Relaxed structures from a DFT study of these cases:
- Al on Ga's site with added H near the interface of amorphous HfO2 on amorphous InGaZnO4
- Al on Ga's site near the interface of amorphous HfO2 on amorphous InGaZnO4

They can include metastable forms and reference structures, such as a clean host or a free molecule. Learned potentials proposed many of the starting structures, and made any amorphous part.

A periodic cell (Ga20HHf40In20O160Zn20, net moment 1 μB), relaxed in r2SCAN:
261
Lattice="11 0 0 0 11 0 0 0 26.3517" pbc="T T T"
O 7.878 1.062 0.047
O 6.064 8.421 0.11
In 1.731 9.336 0.224
O 4.395 5.734 0.431
O 5.186 0.105 0.458
Ga 0.893 4.37 0.705
O 3.445 8.288 0.667
In 9.529 2.203 0.87
O 10.403 5.644 0.898
Zn 5.253 2.048 0.969
O 0.211 8.005 1.116
O 7.653 9.805 1.53
Zn 7.001 7.558 1.617
O 7.204 5.48 1.695
In 4.837 9.594 1.817
O 0.753 10.327 1.843
In 1.898 1.07 1.895
In 9.713 9.601 1.875
O 0.787 2.879 1.978
O 1.861 5.399 1.976
Zn 7.284 0.628 2.051
O 3.677 2.181 2.166
Ga 9.015 5.564 2.244
In 3.659 6.628 2.205
O 6.642 2.461 2.317
O 8.81 7.509 2.336
Ga 0.663 6.798 2.456
O 9.251 3.712 2.62
O 9.267 0.918 2.657
O 5.372 7.787 2.794
Zn 2.955 3.797 2.871
Zn 6.205 4.241 2.879
O 3.21 10.474 2.85
O 1.991 7.857 3.126
O 4.517 4.907 3.433
O 5.874 10.895 3.38
Ga 1.6 9.64 3.567
Zn 4.275 0.989 3.673
O 10.479 5.976 3.652
Zn 8.175 2.487 3.802
In 0.12 3.889 3.774
O 10.365 9.366 3.968
O 1.24 0.658 4.086
In 9.152 7.652 4.539
In 10.226 0.454 4.63
O 2.009 4.011 4.575
O 7.683 6.04 4.554
In 5.809 7.228 4.767
Ga 6.857 10.415 4.83
O 3.685 6.841 4.94
O 6.804 3.304 4.98
O 7.316 8.693 4.989
O 8.202 0.696 5.241
O 10.181 2.697 5.185
O 3.792 1.79 5.356
O 2.02 9.444 5.449
In 3.684 4.82 5.513
Ga 7.278 4.829 5.878
In 2.118 0.648 6.03
Zn 5.49 2.195 6.029
Ga 3.004 8.029 6.114
O 5.978 0.118 6.312
O 5.635 5.59 6.32
O 9.928 7.617 6.51
O 0.092 10.99 6.622
O 4.771 8.484 6.694
Zn 0.416 8.887 6.781
Ga 10.594 3.159 6.913
Ga 7.762 0.982 7.078
H 2.068 3.189 7.244
O 1.404 2.426 7.366
O 0.066 4.864 7.386
O 8.368 4.885 7.373
O 1.867 7.498 7.442
O 3.178 4.427 7.531
Ga 4.891 10.157 7.455
Ga 9.732 6.169 7.592
O 6.526 2.271 7.674
Zn 5.54 6.961 7.723
O 3.146 10.74 7.701
O 9.307 2.161 7.819
O 8.438 10.556 8.03
Zn 1.726 5.684 8.095
In 10.304 0.312 8.57
O 7.188 7.243 8.682
O 0.557 9.5 8.836
In 7.796 3.482 8.929
O 5.746 10.411 9.036
Zn 1.977 2.134 9.233
O 4.461 6.395 9.213
Ga 2.359 9.943 9.213
Ga 4.142 4.493 9.251
In 7.535 9.168 9.271
Zn 5.486 1.379 9.429
O 10.242 6.664 9.351
O 3.904 2.628 9.528
O 6.06 4.452 10.001
O 3.631 8.875 9.98
O 2.369 5.353 10.094
Ga 10.88 8.305 10.1
O 2.095 0.412 10.259
O 7.149 1.957 10.266
O 10.039 0.935 10.502
In 6.305 6.557 10.546
Ga 3.133 7.107 10.526
O 9 3.951 10.6
O 9.256 9.033 10.607
Ga 9.619 5.67 10.797
O 1.326 2.698 10.975
O 1.391 7.883 11.079
O 6.455 8.738 11.089
Ga 4.89 9.805 11.103
O 5.049 0.634 11.305
In 8.201 0.597 11.381
Zn 0.63 0.581 11.614
In 3.397 1.812 11.593
Ga 1.687 4.371 11.639
O 8.163 6.415 11.621
Zn 6.723 3.321 11.696
O 10.994 5.178 11.909
O 4.517 6.71 11.85
O 3.491 3.893 12.116
In 9.817 3.17 12.441
In 8.574 8.414 12.563
O 0.254 9.914 12.58
O 4.204 9.379 12.783
O 7.877 2.131 12.895
Ga 4.443 5.207 12.883
Ga 1.048 8.296 12.973
O 6.167 4.508 13.138
O 8.052 10.461 13.07
O 10.754 1.534 13.241
O 2.608 0.967 13.31
O 10.382 7.443 13.352
O 2.005 6.665 13.451
Zn 5.512 8.238 13.489
O 1.195 3.888 13.588
Zn 7.752 5.755 13.698
O 7.201 7.589 13.846
O 9.383 4.563 13.978
Zn 10.241 10.687 13.969
Hf 0.22 5.683 14.123
Zn 3.265 10.287 14.16
Hf 1.423 2.098 14.472
Hf 7.413 0.949 14.648
O 4.245 5.496 14.711
O 1.837 8.831 14.741
O 5.647 2.242 15.074
Hf 2.977 7.112 15.272
O 4.698 8.195 15.321
Hf 5.661 4.221 15.398
O 8.961 10.863 15.422
O 0.665 0.297 15.527
O 8.432 2.342 15.725
O 7.341 5.176 15.66
O 6.076 10.815 15.727
O 2.88 2.599 15.84
O 1.642 5.626 15.834
O 0.095 2.787 15.931
O 10.192 5.997 15.9
O 3.342 10.713 16.056
Hf 9.18 4.253 16.194
Hf 4.513 1.247 16.526
Hf 10.007 1.149 16.584
Hf 1.299 9.72 16.718
Hf 5.827 9.024 16.773
O 7.509 8.043 16.926
O 2.389 7.838 17.137
O 10.791 8.249 17.126
O 5.374 4.278 17.332
Hf 0.586 6.4 17.441
Hf 1.76 3.35 17.47
O 10.876 4.332 17.651
O 10.476 10.595 17.836
O 5.079 7.396 17.91
O 5.846 1.465 18.03
O 8.3 4.616 17.96
Hf 9.033 8.754 18.137
Hf 6.742 6.103 18.15
O 9.329 1.984 18.304
O 3.463 2.274 18.258
O 2.247 10.257 18.348
O 5.096 9.917 18.516
O 1.021 1.972 18.644
O 2.106 5.139 18.551
O 7.955 10.403 18.563
Hf 3.538 8.494 19.01
Hf 5.208 3.211 19.145
O 8.112 7.181 19.195
Hf 9.822 3.79 19.309
O 10.586 6.122 19.317
Hf 9.66 0.429 19.644
Hf 6.304 0.249 19.742
Hf 2.551 0.839 19.675
O 5.84 5.287 19.699
O 1.662 7.771 19.688
O 9.973 8.911 19.978
O 6.838 2.5 20.149
O 4.553 1.272 20.364
Hf 1.387 5.765 20.372
O 8.635 4.79 20.55
O 0.504 0.169 20.608
O 2.992 9.924 20.61
O 0.427 4.032 20.717
O 4.263 7.594 20.654
O 9.68 2.212 20.768
O 4.157 3.83 20.783
O 8.101 0.177 20.923
Hf 9.263 6.71 20.911
Hf 0.792 9.121 21.037
O 2.265 1.996 21.373
O 5.98 9.925 21.436
Hf 4.678 5.719 21.585
Hf 7.526 3.536 21.723
O 0.169 7.026 21.75
O 7.895 7.838 21.849
Hf 0.378 2.241 21.867
O 2.553 5.931 21.984
Hf 4.181 9.225 22.248
Hf 4.119 2.334 22.312
O 6.521 5.206 22.281
Hf 7.895 9.787 22.392
O 2.082 8.69 22.599
O 10.07 9.557 22.565
O 4.027 0.225 22.83
O 6.152 2.416 22.858
O 8.973 5.679 22.868
O 5.094 7.39 23.085
O 4.158 4.293 23.206
O 8.691 2.925 23.263
O 0.612 0.824 23.446
Hf 1.539 6.964 23.449
O 0.397 3.406 23.51
Hf 7.254 6.734 23.55
O 8.514 0.127 24.002
O 7.256 8.767 24.114
O 3.254 2.12 24.28
Hf 9.693 4.437 24.341
Hf 10.395 10.432 24.365
O 3.962 9.271 24.505
O 6.12 0.312 24.555
Hf 7.291 2.014 24.579
O 0.103 6.032 24.605
O 2.966 6.35 24.697
Hf 4.122 0.248 24.857
O 5.902 5.845 24.879
O 0.615 8.642 24.877
Hf 1.203 2.081 24.994
Hf 4.021 4.367 25.172
O 8.49 6.352 25.272
Hf 4.593 7.431 25.316
O 8.254 3.611 25.632
O 5.582 3.066 25.692
Hf 7.276 10.036 25.781
O 10.786 0.837 25.91
O 10.759 3.379 25.919
Hf 10.16 7.297 25.861
O 9.303 9.267 25.893
O 2.277 3.705 25.997
O 2.379 0.398 26.105
Zn 6.907 4.89 26.239

A periodic cell (Ga20HHf40In20O160Zn20, charge -1), relaxed in r2SCAN:
261
Lattice="11 0 0 0 11 0 0 0 26.3517" pbc="T T T"
O 7.9 1.042 0.036
O 6.066 8.382 0.093
In 1.74 9.298 0.24
O 5.186 0.081 0.446
O 4.386 5.684 0.383
O 3.452 8.232 0.623
Ga 0.877 4.306 0.719
In 9.559 2.144 0.899
O 10.391 5.575 0.866
Zn 5.235 2.021 1.008
O 0.234 7.932 1.108
O 7.64 9.786 1.504
Zn 6.972 7.453 1.581
O 7.193 5.407 1.668
In 4.865 9.536 1.778
In 9.694 9.529 1.849
O 0.721 10.276 1.818
In 1.876 1.022 1.909
O 0.713 2.786 1.945
O 1.843 5.308 2.009
Zn 7.275 0.599 2.074
O 3.658 2.127 2.22
Ga 9.002 5.5 2.224
In 3.65 6.558 2.156
O 6.636 2.424 2.327
O 8.793 7.447 2.262
Ga 0.672 6.743 2.467
O 9.253 0.859 2.649
O 9.257 3.657 2.612
O 3.182 10.383 2.743
O 5.348 7.734 2.767
Zn 3.065 3.76 2.998
Zn 6.234 4.2 2.96
O 2.017 7.8 3.094
O 4.551 4.971 3.412
O 5.868 10.809 3.371
O 10.47 5.923 3.63
Ga 1.615 9.58 3.562
Zn 4.214 0.82 3.68
Zn 8.217 2.45 3.847
In 0.139 3.832 3.766
O 10.312 9.262 3.913
O 1.207 0.561 4.061
O 7.676 5.947 4.457
In 9.094 7.579 4.503
In 10.188 0.351 4.584
O 2.01 3.918 4.615
In 5.729 7.151 4.733
Ga 6.838 10.352 4.843
O 6.868 3.264 4.99
O 7.26 8.613 4.96
O 3.594 6.772 5.052
O 8.187 0.64 5.223
O 10.217 2.637 5.179
O 3.781 1.281 5.43
O 2.003 9.378 5.427
In 3.579 4.802 5.712
Ga 7.245 4.825 5.868
Zn 5.395 2.16 6.026
In 1.974 0.554 6.096
H 4.658 3.551 6.241
Ga 2.959 8.01 6.203
O 6.044 0.055 6.362
O 5.729 5.769 6.351
O 9.871 7.534 6.474
O 10.936 10.755 6.509
O 4.711 8.512 6.737
Zn 0.335 8.819 6.786
Ga 10.627 3.09 6.928
Ga 7.735 0.97 7.075
O 0.018 4.809 7.445
O 8.296 4.911 7.398
O 1.758 7.537 7.507
Ga 4.835 10.2 7.458
O 0.98 1.948 7.616
Ga 9.694 6.129 7.6
O 6.475 2.219 7.713
O 9.19 2.193 7.749
O 3.088 10.704 7.746
O 3.079 4.638 7.767
Zn 5.571 7.054 7.77
O 8.472 10.628 8.114
Zn 1.597 5.744 8.245
In 10.399 0.462 8.467
O 7.233 7.303 8.729
In 7.774 3.475 8.906
O 0.546 9.612 8.888
Zn 2.026 2.376 9.141
O 5.704 10.429 9.058
Ga 4.143 4.606 9.321
O 4.519 6.511 9.317
O 10.268 6.71 9.339
In 7.536 9.238 9.277
Ga 2.34 10.022 9.298
Zn 5.493 1.429 9.42
O 3.931 2.722 9.566
O 6.074 4.507 10.045
Ga 10.866 8.39 10.1
O 3.612 8.948 10.06
O 2.133 0.517 10.303
O 7.161 1.992 10.291
O 2.399 5.484 10.251
O 10.07 1.004 10.444
O 9.001 4.009 10.567
In 6.334 6.618 10.575
Ga 3.157 7.203 10.617
O 9.244 9.076 10.639
Ga 9.618 5.725 10.782
O 1.341 2.822 10.946
O 1.36 7.961 11.102
O 6.475 8.808 11.116
Ga 4.915 9.894 11.103
O 5.065 0.717 11.317
In 8.282 0.667 11.363
Zn 0.635 0.654 11.568
In 3.377 1.864 11.56
O 8.18 6.462 11.647
Zn 6.732 3.362 11.698
Ga 1.703 4.447 11.707
O 10.963 5.234 11.934
O 4.564 6.788 11.949
O 3.505 3.919 12.189
In 9.835 3.253 12.421
In 8.553 8.474 12.573
O 0.26 9.992 12.575
O 4.225 9.46 12.786
O 7.913 2.192 12.893
Ga 4.474 5.237 12.905
Ga 1.03 8.364 12.978
O 8.047 10.532 13.039
O 10.766 1.601 13.208
O 6.198 4.546 13.17
O 2.629 1.04 13.323
O 1.991 6.715 13.446
O 10.369 7.521 13.392
Zn 5.489 8.248 13.456
O 1.181 3.955 13.609
Zn 7.758 5.815 13.729
O 7.197 7.643 13.866
O 9.373 4.613 13.998
Zn 10.255 10.757 13.954
Hf 0.197 5.754 14.136
Zn 3.273 10.351 14.15
Hf 1.424 2.148 14.46
Hf 7.411 0.988 14.62
O 4.249 5.522 14.736
O 1.841 8.879 14.737
O 5.649 2.268 15.059
Hf 2.979 7.147 15.258
O 4.698 8.227 15.308
Hf 5.671 4.246 15.397
O 8.961 10.897 15.392
O 0.67 0.339 15.516
O 8.421 2.372 15.722
O 7.334 5.23 15.706
O 6.086 10.842 15.719
O 2.876 2.632 15.845
O 1.633 5.676 15.826
O 0.082 2.811 15.928
O 10.184 6.033 15.926
O 3.346 10.749 16.056
Hf 9.192 4.274 16.197
Hf 4.523 1.276 16.518
Hf 10 1.169 16.57
Hf 1.306 9.754 16.705
Hf 5.839 9.042 16.752
O 7.52 8.059 16.911
O 2.403 7.866 17.129
O 10.808 8.273 17.121
O 5.371 4.262 17.328
Hf 0.603 6.428 17.448
Hf 1.768 3.361 17.477
O 10.89 4.348 17.651
O 10.485 10.613 17.811
O 5.095 7.402 17.888
O 5.855 1.467 18.029
O 8.31 4.604 17.963
Hf 6.755 6.105 18.121
Hf 9.041 8.758 18.123
O 9.328 1.979 18.3
O 3.471 2.277 18.26
O 2.254 10.27 18.343
O 2.121 5.15 18.547
O 5.108 9.916 18.508
O 7.962 10.406 18.549
O 1.025 1.988 18.653
Hf 3.549 8.498 18.994
Hf 5.226 3.212 19.145
O 8.126 7.179 19.177
Hf 9.835 3.772 19.298
O 10.591 6.134 19.312
Hf 9.674 0.414 19.639
Hf 6.316 0.245 19.737
Hf 2.562 0.842 19.674
O 5.846 5.289 19.675
O 1.664 7.771 19.671
O 9.982 8.951 19.956
O 6.85 2.494 20.156
O 4.564 1.264 20.362
Hf 1.392 5.765 20.368
O 8.636 4.769 20.525
O 0.522 0.167 20.599
O 4.268 7.588 20.634
O 3.003 9.921 20.6
O 0.431 4.033 20.713
O 9.695 2.199 20.76
O 4.166 3.823 20.772
O 8.113 0.164 20.916
Hf 9.264 6.675 20.899
Hf 0.797 9.121 21.028
O 2.276 1.994 21.373
O 5.992 9.91 21.427
Hf 4.686 5.713 21.569
Hf 7.551 3.523 21.731
O 0.167 7.019 21.738
O 7.914 7.816 21.84
Hf 0.387 2.233 21.869
O 2.56 5.931 21.971
Hf 4.189 9.216 22.239
Hf 4.134 2.324 22.308
O 6.525 5.189 22.261
Hf 7.907 9.764 22.383
O 10.084 9.539 22.549
O 2.086 8.683 22.587
O 4.036 0.216 22.823
O 8.97 5.622 22.839
O 6.169 2.41 22.863
O 5.096 7.368 23.063
O 4.16 4.277 23.188
O 8.726 2.877 23.252
O 0.616 0.799 23.432
Hf 1.535 6.958 23.443
O 0.418 3.388 23.508
Hf 7.268 6.704 23.546
O 8.525 0.092 23.997
O 7.26 8.743 24.099
O 3.269 2.111 24.279
Hf 9.69 4.412 24.347
Hf 10.41 10.396 24.363
O 6.13 0.292 24.549
O 3.984 9.253 24.481
Hf 7.321 1.98 24.573
O 0.106 6.006 24.583
O 2.961 6.323 24.672
Hf 4.13 0.229 24.857
O 5.916 5.823 24.859
O 0.626 8.61 24.872
Hf 1.201 2.043 24.991
Hf 3.993 4.321 25.155
O 8.508 6.331 25.234
Hf 4.597 7.395 25.282
O 8.226 3.603 25.591
O 5.561 3.043 25.716
Hf 7.284 10.013 25.775
O 10.795 0.786 25.895
O 10.74 3.323 25.901
Hf 10.168 7.252 25.861
O 9.311 9.227 25.884
O 2.256 3.669 25.994
O 2.383 0.369 26.09
Zn 6.818 4.788 26.246

A periodic cell (Ga20HHf40In20O160Zn20, charge -1), relaxed in r2SCAN:
261
Lattice="11 0 0 0 11 0 0 0 26.3517" pbc="T T T"
O 7.872 1.048 0.046
O 6.061 8.395 0.092
In 1.735 9.322 0.237
O 5.186 0.084 0.449
O 4.386 5.712 0.429
Ga 0.883 4.343 0.731
O 3.448 8.267 0.662
In 9.513 2.184 0.89
O 10.391 5.609 0.875
Zn 5.257 2.021 1.001
O 0.214 7.98 1.108
O 7.62 9.788 1.525
Zn 6.985 7.498 1.58
O 7.189 5.428 1.686
In 4.854 9.572 1.814
In 9.7 9.588 1.842
O 0.753 10.309 1.839
In 1.882 1.055 1.923
O 0.797 2.88 2.023
O 1.856 5.393 1.98
Zn 7.285 0.604 2.084
O 3.676 2.146 2.191
Ga 9.006 5.525 2.222
In 3.654 6.601 2.216
O 6.666 2.434 2.338
O 8.792 7.469 2.28
Ga 0.664 6.794 2.46
O 9.277 0.843 2.617
O 9.247 3.681 2.633
O 5.376 7.754 2.771
O 3.211 10.444 2.824
Zn 2.948 3.766 2.886
Zn 6.216 4.205 2.916
O 1.993 7.852 3.115
O 4.517 4.869 3.444
O 5.843 10.874 3.389
O 10.466 5.963 3.623
Ga 1.627 9.63 3.59
Zn 4.217 0.931 3.724
In 0.109 3.9 3.843
Zn 8.195 2.471 3.882
O 10.334 9.299 3.902
O 1.243 0.603 4.102
O 7.683 5.992 4.522
In 9.123 7.623 4.501
In 10.194 0.366 4.586
O 2.022 3.993 4.584
In 5.794 7.213 4.753
Ga 6.826 10.398 4.841
O 3.679 6.832 4.896
O 6.768 3.283 5.025
O 7.288 8.672 4.959
O 10.141 2.566 5.1
O 8.159 0.681 5.223
O 3.728 1.723 5.398
In 3.679 4.824 5.536
O 2.056 9.422 5.453
Ga 7.26 4.825 5.887
In 2.008 0.632 6.129
Zn 5.408 2.172 6.074
Ga 2.97 7.968 6.117
O 5.96 0.086 6.33
O 5.648 5.646 6.288
O 9.828 7.616 6.482
O 10.954 10.751 6.491
O 4.728 8.46 6.704
O 10.913 4.844 6.783
Zn 0.382 8.798 6.764
Ga 10.566 3.047 6.852
Ga 7.718 0.987 7.089
O 1.752 7.309 7.308
O 8.258 4.929 7.436
Ga 9.72 6.11 7.482
Ga 4.865 10.128 7.477
O 0.94 1.956 7.583
O 3.342 4.594 7.565
O 9.153 2.2 7.741
O 6.429 2.254 7.707
Zn 5.541 6.966 7.732
O 3.138 10.719 7.72
Zn 1.576 5.437 7.882
O 8.475 10.626 8.068
In 10.427 0.424 8.446
O 7.198 7.292 8.664
O 0.615 9.512 8.792
In 7.763 3.48 8.938
H 0.978 4.283 8.956
O 5.754 10.424 9.035
Zn 1.785 2.781 9.174
O 10.29 6.603 9.241
In 7.582 9.205 9.234
Ga 4.151 4.601 9.328
O 4.533 6.506 9.29
Ga 2.369 10.04 9.286
Zn 5.417 1.44 9.421
O 3.818 2.739 9.556
Ga 10.923 8.274 9.994
O 3.635 8.934 10.037
O 6.075 4.49 10.053
O 2.051 0.473 10.306
O 7.117 1.976 10.277
O 10.051 0.933 10.413
O 2.659 5.381 10.457
In 6.37 6.606 10.545
O 9.312 8.977 10.548
O 9.043 3.943 10.568
Ga 3.204 7.171 10.62
Ga 9.677 5.66 10.735
O 1.296 2.764 11.114
O 1.385 7.89 11.065
O 6.531 8.803 11.08
Ga 4.948 9.86 11.092
O 5.014 0.688 11.266
In 8.26 0.671 11.352
In 3.299 1.8 11.519
Zn 0.592 0.577 11.582
O 8.23 6.423 11.58
Zn 6.739 3.335 11.721
Ga 1.769 4.409 11.813
O 0.006 5.215 11.926
O 4.65 6.765 11.961
In 9.917 3.226 12.423
O 3.52 3.765 12.404
In 8.603 8.442 12.503
O 0.234 9.922 12.579
O 4.285 9.424 12.781
O 7.924 2.167 12.889
Ga 4.496 5.188 12.876
Ga 1.04 8.31 12.949
O 8.095 10.502 13.018
O 10.749 1.537 13.241
O 6.233 4.529 13.179
O 2.619 0.958 13.327
O 2.01 6.673 13.436
O 10.381 7.482 13.387
Zn 5.531 8.186 13.453
O 1.134 3.92 13.664
Zn 7.793 5.79 13.708
O 7.26 7.618 13.821
O 9.384 4.584 13.999
Zn 10.228 10.695 13.957
Hf 0.194 5.735 14.146
Zn 3.301 10.299 14.14
Hf 1.438 2.087 14.458
Hf 7.427 0.974 14.621
O 4.275 5.515 14.72
O 1.862 8.841 14.724
O 5.669 2.251 15.072
Hf 2.998 7.119 15.249
O 4.725 8.198 15.302
Hf 5.682 4.235 15.389
O 8.955 10.868 15.41
O 0.674 0.297 15.528
O 8.438 2.351 15.724
O 7.345 5.215 15.715
O 6.096 10.829 15.721
O 2.88 2.586 15.85
O 1.642 5.665 15.831
O 10.186 6.016 15.936
O 0.111 2.767 15.957
O 3.37 10.706 16.057
Hf 9.192 4.256 16.203
Hf 4.529 1.253 16.515
Hf 10.008 1.141 16.577
Hf 5.84 9.034 16.749
Hf 1.331 9.724 16.699
O 7.526 8.062 16.91
O 2.425 7.849 17.13
O 10.821 8.259 17.129
O 5.378 4.259 17.329
Hf 0.611 6.41 17.45
Hf 1.762 3.333 17.472
O 10.891 4.334 17.653
O 10.48 10.595 17.837
O 5.103 7.395 17.9
O 5.855 1.46 18.034
O 8.315 4.591 17.977
Hf 6.754 6.091 18.121
Hf 9.047 8.753 18.125
O 9.339 1.978 18.305
O 3.471 2.264 18.265
O 2.258 10.26 18.346
O 5.111 9.91 18.515
O 2.119 5.13 18.552
O 7.968 10.399 18.568
O 1.028 1.977 18.675
Hf 3.557 8.489 18.996
Hf 5.219 3.207 19.142
O 8.128 7.168 19.173
Hf 9.837 3.781 19.308
O 10.598 6.111 19.322
Hf 9.668 0.424 19.643
Hf 6.311 0.241 19.74
Hf 2.562 0.834 19.678
O 5.85 5.279 19.683
O 1.671 7.759 19.674
O 9.98 8.893 19.977
O 6.846 2.496 20.157
O 4.561 1.263 20.372
Hf 1.397 5.754 20.371
O 0.509 0.155 20.611
O 8.648 4.779 20.551
O 4.271 7.583 20.645
O 2.999 9.912 20.607
O 0.438 4.026 20.732
O 9.691 2.204 20.771
O 4.163 3.824 20.781
O 8.108 0.169 20.925
Hf 9.266 6.701 20.9
Hf 0.801 9.108 21.026
O 2.272 1.984 21.384
O 5.984 9.914 21.436
Hf 4.684 5.712 21.577
Hf 7.539 3.531 21.726
O 0.172 7.017 21.747
O 7.898 7.822 21.846
Hf 0.385 2.233 21.876
O 2.56 5.929 21.984
Hf 4.185 9.216 22.246
Hf 4.127 2.326 22.314
O 6.522 5.197 22.275
Hf 7.902 9.772 22.389
O 2.082 8.682 22.596
O 10.069 9.544 22.566
O 4.026 0.215 22.832
O 6.16 2.413 22.866
O 8.969 5.654 22.87
O 5.093 7.378 23.082
O 4.158 4.281 23.205
O 8.706 2.905 23.263
Hf 1.535 6.958 23.447
O 0.614 0.809 23.451
O 0.401 3.392 23.525
Hf 7.256 6.719 23.555
O 8.515 0.118 24.002
O 7.264 8.757 24.109
O 3.262 2.116 24.288
Hf 9.692 4.423 24.352
Hf 10.397 10.416 24.368
O 3.962 9.258 24.502
O 6.118 0.302 24.55
Hf 7.306 1.99 24.574
O 0.098 6.022 24.598
O 2.956 6.328 24.695
Hf 4.119 0.235 24.861
O 5.898 5.828 24.877
O 0.614 8.631 24.88
Hf 1.2 2.058 25.01
Hf 4.004 4.343 25.173
O 8.487 6.344 25.267
Hf 4.583 7.409 25.313
O 8.246 3.596 25.626
O 5.574 3.058 25.722
Hf 7.264 10.025 25.784
O 10.781 0.812 25.914
O 10.752 3.345 25.938
Hf 10.155 7.276 25.864
O 9.298 9.256 25.901
O 2.265 3.684 26.011
O 2.377 0.389 26.104
Zn 6.852 4.824 26.244
